Relaxed surfaces of VLiO4H2 (P1)

Miller indices refer to the conventional cell with roughly a = 4.4 Å, b = 4.4 Å, c = 4.7 Å, alpha = 81.7°, beta = 69.8°, gamma = 89.0°. A slab's termination, or an adsorbate's site, needn't be the most stable one. Unless it was free, the lattice is the bulk crystal's, which may come from another functional.

A (221) slab (14 H, 7 Li, 28 O and 7 V atoms), relaxed in r2SCAN+rVV10 with the first 24 atoms held:
56
Lattice="6.1746 0 0 1.7412 8.7598 0 0 0 27.0332" pbc="T T F"
O 5.471 5.451 11.871
H 5.894 6.365 11.896
O 3.531 7.899 11.946
Li 0.019 0.037 11.967
V 3.116 0.105 11.957
O 2.4 5.504 12.039
H 2.998 6.297 11.995
O 6.222 7.918 11.962
O 3.061 1.089 13.443
H 3.484 2.003 13.467
O 1.121 3.537 13.517
O 3.813 3.555 13.534
Li 5.525 4.435 13.538
V 2.448 4.502 13.528
O 6.165 1.142 13.611
H 0.588 1.934 13.566
O 2.393 5.486 15.014
H 2.816 6.4 15.039
V 0.038 0.14 15.1
Li 3.116 0.072 15.11
H 6.095 6.332 15.138
O 6.628 7.934 15.089
O 3.145 7.953 15.105
O 5.497 5.539 15.182
H 6.115 2.363 7.143
O 5.457 1.877 7.653
O 2.992 8.693 8.205
V 5.983 0.525 8.68
O 6.537 8.127 8.665
H 5.909 6.57 8.843
Li 4.72 8.717 8.862
O 5.209 5.912 9.089
O 6.84 3.777 10.073
O 4.119 3.622 10.264
V 5.428 4.636 10.273
O 6.119 1.151 10.386
H 3.671 1.907 10.408
H 6.515 2.055 10.371
O 3.055 1.134 10.486
Li 2.386 4.342 10.459
O 6.069 1.221 16.526
H 4.147 1.644 16.522
O 3.225 1.327 16.599
H 6.503 2.15 16.595
Li 2.527 4.258 16.63
O 0.726 3.61 16.743
V 5.74 4.823 16.827
O 4.304 4.189 17.28
O 6.4 6.109 17.829
Li 6.094 0.165 18.198
V 2.995 0.793 18.342
H 5.987 6.84 18.324
O 3.447 8.565 18.426
O 6.098 8.737 18.788
O 2.687 2.251 19.321
H 3.435 2.814 19.553

A (110) slab (8 H, 4 Li, 16 O and 4 V atoms), relaxed in r2SCAN+rVV10 with the first 10 atoms held:
32
Lattice="4.7174 0 0 0.8747 6.1124 0 0 0 26.5202" pbc="T T F"
V 3.672 2.564 12.276
Li 4.051 5.639 12.308
O 2.598 1.339 12.6
O 2.956 4.007 12.591
H 1.175 1.874 13.06
H 1.555 4.746 13.176
O 0.375 2.416 13.344
O 0.915 5.441 13.484
V 5.188 5.456 15.224
Li 4.692 2.419 15.256
H 3.806 4.922 7.062
O 3.746 5.768 7.52
V 3.034 5.808 9.149
O 1.434 1.148 9.393
O 1.928 4.59 9.356
Li 2.251 2.8 9.75
H 5.166 5.158 10.008
H 4.52 1.771 10.158
O 4.376 5.657 10.34
O 4.051 2.565 10.487
O 3.596 0.79 15.474
O 4.095 4.235 15.482
H 2.195 1.625 16.045
H 2.654 4.744 16.02
O 1.493 2.256 16.304
O 1.89 5.337 16.285
V 1.286 2.328 18.136
Li 1.564 5.345 18.285
O 0.648 3.785 18.502
O 0.243 0.969 18.68
H 4.032 1.327 18.827
O 2.744 2.129 18.813

A (111) slab (8 H, 4 Li, 16 O and 4 V atoms), relaxed in r2SCAN+rVV10 with the first 10 atoms held:
32
Lattice="5.2255 0 0 -2.8471 5.4791 0 0 0 26.5925" pbc="T T F"
V 1.067 1.286 11.31
Li -0.421 4.003 11.297
O 1.416 1.529 13.042
O -0.006 4.251 13.218
H 2.367 1.546 13.375
H 0.945 4.071 13.445
O 2.543 4.301 13.942
O 3.794 1.918 13.963
Li 0.091 0.779 14.266
V -1.268 3.541 14.279
O 1.435 3.615 7.637
O 2.696 0.313 7.741
H 1.028 0.093 7.905
O 0.239 0.587 8.237
Li 1.761 1.914 8.251
V 1.163 5.035 8.37
O 0.871 4.769 10.166
O 2.306 2.032 10.271
H 3.248 1.778 10.434
H 1.771 4.72 10.57
O -0.372 2.032 11.053
O -1.926 5.13 11.126
O -0.994 3.78 16.069
O 0.445 0.944 16.222
H 1.367 0.676 16.437
H -0.089 3.717 16.447
Li 2.753 2.896 16.893
O 3.032 1.062 17.136
O 1.441 4.16 17.263
V 4.468 0.315 17.418
O -0.193 0.736 19.055
H 0.334 0.09 19.538

A (1-11) slab (8 H, 4 Li, 16 O and 4 V atoms), relaxed in r2SCAN+rVV10 with the first 10 atoms held:
32
Lattice="5.2255 0 0 1.8232 6.0164 0 0 0 25.0196" pbc="T T F"
Li 0.891 1.333 11.613
V 1.866 4.332 11.637
H 4.079 5.241 12.025
H 3.166 2.336 12.226
O 2.215 2.662 12.155
O 3.128 5.494 12.166
O 5.677 4.787 12.332
O 4.594 1.815 12.688
V 4.757 1.765 14.34
Li 5.604 4.783 14.316
O 1.938 1.212 7.336
V 2.246 0.965 8.874
Li 3.255 3.847 8.929
O 4.49 5.219 9.178
H 4.563 1.764 9.399
O 3.6 2.054 9.415
H 5.423 4.965 9.35
O 0.86 1.343 9.742
O 1.721 4.378 10.005
H 1.733 2.69 14.683
O 5.082 0.085 14.878
O 6.02 2.911 14.909
H 2.61 5.771 14.866
O 3.358 2.246 15.066
O 4.12 5.225 15.537
Li 3.498 2.332 16.952
V 4.145 5.483 17.158
H 4.61 0.338 17.543
O 0.969 0.224 17.621
O 3.646 0.565 17.684
O 4.19 3.806 17.939
H 3.985 3.802 18.88
